Relaxed crystal structures

BaSr3Ti4O12 (I4mm), relaxed in HSE06:
{"group": "I4mm", "cell": {"a": 7.814, "c": 7.927}, "sites": [["Ba", "2a", 0, 0, 0.0006], ["Sr", "2a", 0, 0, 0.4942], ["Sr", "4b", 0, 0.5, 0.4953], ["Ti", "8c", 0.2495, 0.2495, 0.7432], ["O", "8c", 0.247, 0.247, 0.511], ["O", "8d", 0.2511, 0, 0.2597], ["O", "8d", 0.2525, 0, 0.7582]]}

AgSe6Br2 (P-1), relaxed in HSE06:
{"group": "P-1", "cell": {"a": 4.575, "b": 7.943, "c": 8.212, "alpha": 67.4, "beta": 85.92, "gamma": 85.35}, "sites": [["Ag", "1a", 0, 0, 0], ["Se", "2i", 0.0633, 0.5241, 0.7507], ["Se", "2i", 0.1382, 0.2358, 0.4883], ["Se", "2i", 0.1605, 0.7177, 0.2841], ["Br", "2i", 0.4085, 0.8701, 0.8416]]}

CdBe2Te3 (Cmc21), relaxed in HSE06:
{"group": "Cmc2_1", "cell": {"a": 12.528, "b": 7.243, "c": 6.847}, "sites": [["Cd", "4a", 0, 0.1745, 0.5], ["Be", "8b", 0.172, 0.3407, 0.001], ["Te", "4a", 0, 0.2064, 0.9095], ["Te", "8b", 0.1862, 0.3499, 0.3607]]}
